Relaxed structures from a DFT study of an ordered monolayer of the carboxylic acid C7HF5O2 (R-COOH → RCOO* + ½ H2, R = pentafluorophenyl) on bare Cu(111)

They can include metastable forms, forms that only their symmetry keeps from distorting, and reference structures, such as a clean host or a free molecule. Many lattices were held, and may come from another functional. Learned potentials proposed many of the starting structures, and made any amorphous part.

A free molecule (7 C, 5 F, 1 H and 2 O atoms), relaxed in rev-vdW-DF2:
15
pbc="F F F"
O -1.124 0.978 -2.509
C -0.006 0.309 -2.125
O 0.863 -0.057 -2.892
C 0.028 0.088 -0.648
C -1.1 -0.297 0.088
F -2.292 -0.479 -0.516
C -1.029 -0.551 1.456
F -2.123 -0.946 2.136
C 0.187 -0.407 2.121
F 0.263 -0.643 3.441
C 1.326 -0.019 1.416
F 2.496 0.132 2.064
C 1.24 0.216 0.046
F 2.355 0.615 -0.591
H -1.082 1.061 -3.487

A free molecule (7 C, 5 F, 1 H and 2 O atoms), relaxed in rev-vdW-DF2:
15
pbc="F F F"
O -0.82 0.004 -2.834
C 0.346 -0.001 -2.13
O 1.436 -0.005 -2.672
C 0.133 -0.001 -0.654
C 1.251 0.001 0.207
F 2.506 0.002 -0.268
C 1.118 0.001 1.593
F 2.209 0.004 2.381
C -0.15 0 2.169
F -0.285 0.001 3.504
C -1.277 -0.002 1.352
F -2.504 -0.004 1.908
C -1.133 -0.002 -0.033
F -2.276 -0.003 -0.742
H -0.556 0.004 -3.78

A slab (14 C, 40 Cu, 10 F and 4 O atoms), relaxed in rev-vdW-DF2 with the first 20 atoms held:
68
Lattice="10.07 4.3604 0 -2.5175 4.3604 0 0 0 30" pbc="T T F"
Cu 0 1.453 1
Cu 2.518 1.453 1
Cu -1.259 3.634 1
Cu 1.259 3.634 1
Cu 3.776 3.634 1
Cu 6.294 3.634 1
Cu 2.518 5.814 1
Cu 5.035 5.814 1
Cu 7.553 5.814 1
Cu 6.294 7.994 1
Cu 1.259 0.727 3.055
Cu 0 2.907 3.055
Cu 2.517 2.907 3.055
Cu 5.035 2.907 3.055
Cu 1.259 5.087 3.055
Cu 3.776 5.087 3.055
Cu 6.294 5.087 3.055
Cu 8.811 5.087 3.055
Cu 5.035 7.267 3.055
Cu 7.553 7.267 3.055
Cu 0.005 0.01 5.122
Cu 3.763 2.178 5.127
Cu 2.491 4.359 5.14
Cu 5.028 4.368 5.108
Cu 7.548 4.392 5.139
Cu 3.771 6.548 5.11
Cu 6.299 6.541 5.135
Cu 1.26 2.194 5.15
Cu -0.013 4.366 5.218
Cu 8.792 6.564 5.159
Cu -0.017 1.466 7.146
Cu 6.257 8.001 7.135
Cu 6.283 3.628 7.187
Cu 3.817 3.669 7.154
Cu 2.551 5.833 7.181
Cu 5.022 5.824 7.194
Cu 2.538 1.496 7.251
Cu -1.295 3.649 7.282
Cu 1.257 3.648 7.284
Cu 7.531 5.794 7.314
O 2.936 1.887 9.161
O -1.766 3.731 9.214
O 1.442 3.589 9.262
O 7.445 5.996 9.307
C 2.314 2.818 9.774
C 7.721 7.132 9.822
F 4.924 2.235 10.888
F 0.309 1.003 11.142
C 2.677 3.037 11.207
C 7.291 7.381 11.232
F 6.565 5.107 11.594
C 3.955 2.717 11.697
F 0.507 3.905 11.754
C 9.909 4.297 11.82
C 6.725 6.372 12.038
C 1.761 3.575 12.126
C 4.298 2.908 13.033
C 9.501 4.547 13.127
C 6.307 6.613 13.345
F 5.534 2.583 13.471
C 2.089 3.764 13.465
F -0.454 1.431 13.646
C 3.363 3.431 13.923
C 6.438 7.885 13.897
F 5.787 5.612 14.084
F 1.178 4.273 14.322
F 3.685 3.612 15.213
F 8.555 3.764 15.154

A slab (14 C, 40 Cu, 10 F and 4 O atoms), relaxed in rev-vdW-DF2 with the first 20 atoms held:
68
Lattice="10.07 4.3604 0 -2.5175 4.3604 0 0 0 30" pbc="T T F"
Cu 0 1.453 1
Cu 2.518 1.453 1
Cu -1.259 3.634 1
Cu 1.259 3.634 1
Cu 3.776 3.634 1
Cu 6.294 3.634 1
Cu 2.518 5.814 1
Cu 5.035 5.814 1
Cu 7.553 5.814 1
Cu 6.294 7.994 1
Cu 1.259 0.727 3.055
Cu 0 2.907 3.055
Cu 2.517 2.907 3.055
Cu 5.035 2.907 3.055
Cu 1.259 5.087 3.055
Cu 3.776 5.087 3.055
Cu 6.294 5.087 3.055
Cu 8.811 5.087 3.055
Cu 5.035 7.267 3.055
Cu 7.553 7.267 3.055
Cu -1.26 2.197 5.116
Cu 3.756 2.183 5.142
Cu 0.008 4.382 5.139
Cu 2.508 4.362 5.134
Cu 5.033 4.367 5.11
Cu 7.561 4.365 5.146
Cu 10.051 4.384 5.141
Cu 3.779 6.548 5.108
Cu 1.246 2.193 5.21
Cu 6.301 6.558 5.158
Cu -1.269 3.686 7.12
Cu -0.031 1.484 7.246
Cu 6.287 3.635 7.191
Cu 3.807 3.656 7.188
Cu 2.556 5.849 7.161
Cu 5.029 5.799 7.196
Cu 7.542 5.815 7.196
Cu 2.512 1.488 7.281
Cu 1.268 3.684 7.259
Cu 6.291 7.95 7.279
O 8.849 5.951 8.979
O 1.47 3.978 9.212
O 2.581 1.396 9.264
O 6.307 8.078 9.317
C 8.68 4.906 9.727
C 0.869 4.932 9.803
F 3.425 4.328 11.002
F -1.18 3.097 11.097
C 8.23 5.144 11.124
C 1.171 5.123 11.255
F 4.933 7.24 11.4
F 1.5 1.622 11.732
C 8.33 6.411 11.731
C 2.431 4.801 11.785
C 7.632 4.125 11.892
C 2.743 1.293 12.145
C 7.871 6.648 13.023
C 2.731 4.985 13.132
C 7.172 4.35 13.186
C 3.026 1.478 13.495
F 3.956 4.667 13.606
F 7.99 7.877 13.572
C 7.284 5.617 13.755
F 6.619 3.346 13.896
C 1.767 5.502 13.994
F 2.089 1.985 14.325
F 6.832 5.843 14.996
F 2.047 5.681 15.293

A slab (14 C, 40 Cu, 10 F and 4 O atoms), relaxed in rev-vdW-DF2 with the first 20 atoms held:
68
Lattice="10.07 4.3604 0 -2.5175 4.3604 0 0 0 30" pbc="T T F"
Cu 0 1.453 1
Cu 2.518 1.453 1
Cu -1.259 3.634 1
Cu 1.259 3.634 1
Cu 3.776 3.634 1
Cu 6.294 3.634 1
Cu 2.518 5.814 1
Cu 5.035 5.814 1
Cu 7.553 5.814 1
Cu 6.294 7.994 1
Cu 1.259 0.727 3.055
Cu 0 2.907 3.055
Cu 2.517 2.907 3.055
Cu 5.035 2.907 3.055
Cu 1.259 5.087 3.055
Cu 3.776 5.087 3.055
Cu 6.294 5.087 3.055
Cu 8.811 5.087 3.055
Cu 5.035 7.267 3.055
Cu 7.553 7.267 3.055
Cu -1.253 2.196 5.148
Cu 1.246 2.179 5.131
Cu 3.774 2.187 5.11
Cu -0.023 4.362 5.141
Cu 2.515 4.366 5.109
Cu 5.034 4.389 5.139
Cu 7.559 4.373 5.119
Cu 3.784 6.541 5.135
Cu 10.056 4.368 5.219
Cu 6.278 6.564 5.158
Cu 6.266 3.639 7.138
Cu 7.542 5.834 7.144
Cu 2.554 1.475 7.187
Cu 3.771 3.626 7.19
Cu 1.303 3.671 7.159
Cu 2.511 5.823 7.193
Cu 0.028 1.496 7.262
Cu -1.257 3.649 7.276
Cu 5.024 5.789 7.304
Cu 6.26 8.014 7.28
O 0.333 1.842 9.196
O 8.149 3.762 9.176
O -1.138 3.567 9.253
O 4.993 5.955 9.303
C -0.295 2.779 9.79
C 5.138 7.121 9.799
F 2.27 2.191 10.998
C 0.015 2.992 11.236
F 7.774 5.326 11.174
C 4.644 7.355 11.19
F 3.878 5.082 11.48
F -2.176 3.853 11.709
C 1.274 2.673 11.773
C 7.241 4.261 11.802
C 4.025 6.34 11.949
C -0.934 3.528 12.122
C 1.57 2.867 13.119
C 6.758 4.499 13.085
C 3.531 6.569 13.231
C -0.654 3.72 13.472
F 2.793 2.552 13.599
F 6.86 5.732 13.63
C 6.153 3.472 13.806
F 2.962 5.564 13.928
C 0.603 3.39 13.976
F -1.597 4.226 14.297
F 5.676 3.7 15.037
F 0.883 3.581 15.273

A slab (7 C, 24 Cu, 5 F and 2 O atoms), relaxed in rev-vdW-DF2 with the first 12 atoms held:
38
Lattice="5.035 4.3604 0 -2.5175 4.3604 0 0 0 30" pbc="T T F"
Cu 0 1.453 1
Cu -1.259 3.634 1
Cu 1.259 3.634 1
Cu 3.776 3.634 1
Cu 0 5.814 1
Cu 2.518 5.814 1
Cu 0 2.907 3.055
Cu 2.518 2.907 3.055
Cu -1.259 5.087 3.055
Cu 1.259 5.087 3.055
Cu 3.776 5.087 3.055
Cu 2.518 7.267 3.055
Cu -1.252 2.175 5.111
Cu 0.019 4.36 5.138
Cu 1.26 6.548 5.136
Cu 2.51 8.712 5.141
Cu 1.264 2.195 5.153
Cu 2.524 4.341 5.153
Cu 2.547 5.831 7.128
Cu 0.015 1.457 7.186
Cu -1.239 3.625 7.177
Cu -0.011 5.814 7.18
Cu 1.261 3.629 7.316
Cu 3.815 3.605 7.287
O 1.549 4.56 9.122
O 3.682 3.82 9.295
C 2.71 4.552 9.676
F 0.311 1.164 10.363
C 2.965 5.543 10.761
C -0.765 1.644 11.028
F 0.64 5.789 11.303
C 1.922 6.147 11.488
C -0.509 2.646 11.959
F 0.753 3.058 12.187
C 2.166 7.142 12.43
C -1.567 3.22 12.661
F 3.662 3.342 13.111
F -1.334 4.197 13.553

A slab (7 C, 24 Cu, 5 F and 2 O atoms), relaxed in rev-vdW-DF2 with the first 12 atoms held:
38
Lattice="5.035 4.3604 0 -2.5175 4.3604 0 0 0 30" pbc="T T F"
Cu 0 1.453 1
Cu -1.259 3.634 1
Cu 1.259 3.634 1
Cu 3.776 3.634 1
Cu 0 5.814 1
Cu 2.518 5.814 1
Cu 0 2.907 3.055
Cu 2.518 2.907 3.055
Cu -1.259 5.087 3.055
Cu 1.259 5.087 3.055
Cu 3.776 5.087 3.055
Cu 2.518 7.267 3.055
Cu 1.245 2.174 5.147
Cu -2.506 4.367 5.123
Cu 0.005 4.365 5.113
Cu 2.522 4.375 5.128
Cu 1.281 6.541 5.135
Cu 3.782 6.526 5.166
Cu 3.787 3.637 7.131
Cu -1.206 3.649 7.163
Cu 1.272 3.644 7.178
Cu 0.016 5.834 7.177
Cu 0.037 1.471 7.298
Cu 2.507 5.856 7.285
O -0.264 0.531 9.084
O 2.664 5.688 9.307
C 3.631 4.95 9.681
F 1.021 4.017 10.488
C 3.41 4.002 10.81
C 2.115 3.547 11.128
F -1.8 3.778 11.284
C 1.96 7.778 11.515
C 1.892 2.557 12.081
F 0.641 2.137 12.348
C 1.749 6.801 12.483
C 0.457 6.362 12.76
F 2.794 6.257 13.143
F 0.257 5.396 13.674

A slab (7 C, 24 Cu, 5 F and 2 O atoms), relaxed in rev-vdW-DF2 with the first 12 atoms held:
38
Lattice="5.035 4.3604 0 -2.5175 4.3604 0 0 0 30" pbc="T T F"
Cu 0 1.453 1
Cu -1.259 3.634 1
Cu 1.259 3.634 1
Cu 3.776 3.634 1
Cu 0 5.814 1
Cu 2.518 5.814 1
Cu 0 2.907 3.055
Cu 2.518 2.907 3.055
Cu -1.259 5.087 3.055
Cu 1.259 5.087 3.055
Cu 3.776 5.087 3.055
Cu 2.518 7.267 3.055
Cu -1.241 2.173 5.139
Cu 2.506 4.345 5.146
Cu 0.008 4.361 5.124
Cu 1.266 6.541 5.106
Cu 0.011 0.01 5.152
Cu 1.245 2.181 5.161
Cu -1.252 3.639 7.172
Cu 3.783 3.623 7.192
Cu 2.527 5.822 7.172
Cu 0.033 5.858 7.157
Cu 0.02 1.411 7.298
Cu 1.28 3.651 7.274
O 0.071 3.814 8.975
O -0.066 1.59 9.349
C -0.229 2.791 9.713
C -0.878 3.089 11.018
F -0.019 5.336 11.102
F 3.167 5.26 11.155
C -0.787 4.36 11.621
C 3.337 6.5 11.66
C -1.475 4.666 12.791
C 2.642 6.796 12.829
F 1.14 1.535 13.34
F 1.866 5.864 13.416
C 2.75 8.066 13.394
F 4.591 4.006 14.514

A slab (7 C, 28 Cu, 5 F and 2 O atoms), relaxed in rev-vdW-DF2 with the first 14 atoms held:
42
Lattice="5.035 4.3604 0 -6.2938 2.1802 0 0 0 30" pbc="T T F"
Cu -2.518 1.453 1
Cu 0 1.453 1
Cu -3.776 3.634 1
Cu -1.259 3.634 1
Cu 1.259 3.634 1
Cu 3.776 3.634 1
Cu 0 5.814 1
Cu -1.259 0.727 3.055
Cu -5.035 2.907 3.055
Cu -2.518 2.907 3.055
Cu 0 2.907 3.055
Cu 2.517 2.907 3.055
Cu -1.259 5.087 3.055
Cu 1.259 5.087 3.055
Cu -3.772 2.163 5.124
Cu 1.245 2.156 5.15
Cu -0.017 4.339 5.142
Cu 2.521 4.345 5.112
Cu -0.003 0.005 5.163
Cu -1.244 2.172 5.184
Cu -2.499 4.333 5.157
Cu -2.538 1.423 7.196
Cu -3.775 3.604 7.199
Cu 1.284 3.619 7.162
Cu 3.755 3.613 7.191
Cu 0.016 5.795 7.187
Cu -0.001 1.41 7.33
Cu -1.266 3.63 7.323
O -0.035 1.564 9.324
O -0.863 3.676 9.278
C -0.31 2.685 9.864
F -4.516 3.339 11.176
C 0.1 2.885 11.287
F -1.479 4.663 11.644
C 1.139 2.126 11.863
C -0.468 3.893 12.089
C 1.59 2.364 13.158
C -0.026 4.138 13.386
F -3.698 3.808 13.675
C 1.01 3.375 13.921
F -0.591 5.112 14.127
F 1.442 3.608 15.171

A slab (7 C, 28 Cu, 5 F and 2 O atoms), relaxed in rev-vdW-DF2 with the first 14 atoms held:
42
Lattice="5.035 4.3604 0 -6.2938 2.1802 0 0 0 30" pbc="T T F"
Cu -2.518 1.453 1
Cu 0 1.453 1
Cu -3.776 3.634 1
Cu -1.259 3.634 1
Cu 1.259 3.634 1
Cu 3.776 3.634 1
Cu 0 5.814 1
Cu -1.259 0.727 3.055
Cu -5.035 2.907 3.055
Cu -2.518 2.907 3.055
Cu 0 2.907 3.055
Cu 2.517 2.907 3.055
Cu -1.259 5.087 3.055
Cu 1.259 5.087 3.055
Cu -3.765 2.158 5.111
Cu 1.27 2.156 5.121
Cu -0.003 4.332 5.145
Cu -1.271 6.51 5.149
Cu -1.252 2.182 5.165
Cu -2.495 4.346 5.185
Cu 2.543 4.33 5.153
Cu -2.521 1.43 7.192
Cu 0.024 1.415 7.191
Cu -3.785 3.587 7.194
Cu 1.272 3.59 7.185
Cu 0.037 5.789 7.164
Cu -1.237 3.586 7.335
Cu 3.771 3.614 7.326
O 3.912 3.542 9.328
O -1.075 3.859 9.317
C -1.616 4.866 9.875
F 1.039 5.302 10.732
C -1.265 5.112 11.313
C 0.068 5.33 11.674
F 2.758 2.791 12.013
C -2.235 5.195 12.312
C 0.427 5.631 12.984
F -3.319 1.508 13.306
C -1.898 5.478 13.633
C -0.561 5.701 13.967
F 3.447 3.351 14.587
F -0.224 5.983 15.237

A slab (7 C, 28 Cu, 5 F and 2 O atoms), relaxed in rev-vdW-DF2 with the first 14 atoms held:
42
Lattice="5.035 4.3604 0 -6.2938 2.1802 0 0 0 30" pbc="T T F"
Cu -2.518 1.453 1
Cu 0 1.453 1
Cu -3.776 3.634 1
Cu -1.259 3.634 1
Cu 1.259 3.634 1
Cu 3.776 3.634 1
Cu 0 5.814 1
Cu -1.259 0.727 3.055
Cu -5.035 2.907 3.055
Cu -2.518 2.907 3.055
Cu 0 2.907 3.055
Cu 2.517 2.907 3.055
Cu -1.259 5.087 3.055
Cu 1.259 5.087 3.055
Cu 0.006 4.342 5.109
Cu -2.523 4.35 5.109
Cu -1.261 2.147 5.173
Cu -6.289 2.181 5.156
Cu -3.756 2.156 5.159
Cu 1.244 2.153 5.152
Cu 2.52 4.36 5.163
Cu -1.251 3.65 7.138
Cu -3.759 3.62 7.184
Cu 1.257 3.613 7.195
Cu 3.774 3.595 7.204
Cu -0.005 5.777 7.196
Cu -2.531 1.419 7.34
Cu 0.022 1.406 7.318
O -0.103 1.827 9.279
O -2.375 1.851 9.304
C -1.232 2.141 9.786
F -3.043 4.335 10.189
C -1.19 3.03 10.991
C -2.07 4.119 11.104
F 0.684 1.886 11.936
C -0.185 2.918 11.962
C -1.939 5.069 12.113
F 3.521 3.948 12.164
C -0.055 3.843 12.994
C -0.929 4.93 13.063
F 0.906 3.698 13.927
F -0.798 5.836 14.045
